Relaxed structures: Pm-3m NbIr3(111) on P63/mmc Ru(0001)

1 cell of NbIr3(111) on 4 of Ru(0001), with [01-1] along [11-20]; the film is strained by −1.8% and −1.8% in the plane and +0.9% along its normal. The learned potential PET-MAD placed the film on the substrate, for up to three pairs of terminations. DFT then relaxed up to 6 Å on each side of the interface, with the rest of the substrate held and the rest of the film rigid, and the same atoms of each slab alone.

The interface (18 Ir, 6 Nb and 24 Ru atoms), relaxed in r2SCAN+rVV10:
48
Lattice="5.3983 0 0 -2.6992 4.6751 0 0 0 38.4" pbc="T T F"
Ru 0.001 1.557 7.187
Ru 2.7 1.557 7.187
Ru -1.349 3.895 7.187
Ru 1.35 3.895 7.187
Ru 1.35 0.779 9.239
Ru 4.049 0.779 9.239
Ru 0 3.117 9.239
Ru 2.699 3.117 9.239
Ru -0.001 1.557 11.39
Ru 2.699 1.557 11.39
Ru -1.35 3.895 11.39
Ru 1.349 3.895 11.39
Ru 1.333 0.787 13.517
Ru 4.044 0.788 13.519
Ru -0.011 3.114 13.519
Ru 2.691 3.12 13.511
Ru 2.696 1.575 15.643
Ru -1.367 3.887 15.643
Ru 1.368 3.884 15.633
Ru 0.002 1.555 15.658
Ru 1.347 0.779 17.725
Ru 4.038 0.776 17.726
Ru -0.004 3.125 17.726
Ru 2.694 3.118 17.783
Ir 2.699 1.554 19.945
Ir -1.348 3.895 19.945
Ir 1.339 3.9 19.942
Nb -0.003 1.558 19.965
Ir 1.349 0.778 22.212
Ir 4.044 0.778 22.212
Ir -0.004 3.119 22.212
Nb 2.694 3.118 22.197
Nb 2.696 0 24.504
Ir 5.396 0 24.467
Ir 1.346 2.337 24.467
Ir 4.044 2.338 24.47
Nb 0 1.556 26.737
Ir 2.698 1.558 26.737
Ir -1.349 3.893 26.736
Ir 1.349 3.894 26.737
Ir 1.351 0.776 29
Ir 4.047 0.775 29.001
Ir -0.001 3.117 28.999
Nb 2.697 3.114 29.049
Nb 2.702 0 31.228
Ir 1.377 2.349 31.193
Ir 4.026 2.35 31.194
Ir 2.704 4.644 31.194

The strained slab of Pm-3m NbIr3(111) alone (18 Ir and 6 Nb atoms), relaxed in r2SCAN+rVV10:
24
Lattice="5.3983 0 0 -2.6992 4.6751 0 0 0 25.6" pbc="T T F"
Nb -0.016 1.564 7.191
Ir 2.692 1.584 7.18
Ir -1.379 3.884 7.18
Ir 1.367 3.883 7.181
Nb 2.7 3.113 9.305
Ir 1.348 0.777 9.409
Ir 4.05 0.778 9.406
Ir -0.001 3.112 9.406
Nb 2.694 0 11.684
Ir 1.346 2.337 11.651
Ir 4.043 2.337 11.651
Ir 2.695 4.674 11.651
Nb 0 1.555 13.919
Ir 2.698 1.556 13.919
Ir -1.349 3.892 13.918
Ir 1.349 3.893 13.919
Ir 1.352 0.775 16.182
Ir 4.047 0.774 16.183
Ir -0.001 3.116 16.181
Nb 2.697 3.112 16.231
Ir 1.377 2.347 18.375
Ir 4.026 2.349 18.376
Ir 2.704 4.642 18.376
Nb 0.003 4.673 18.41
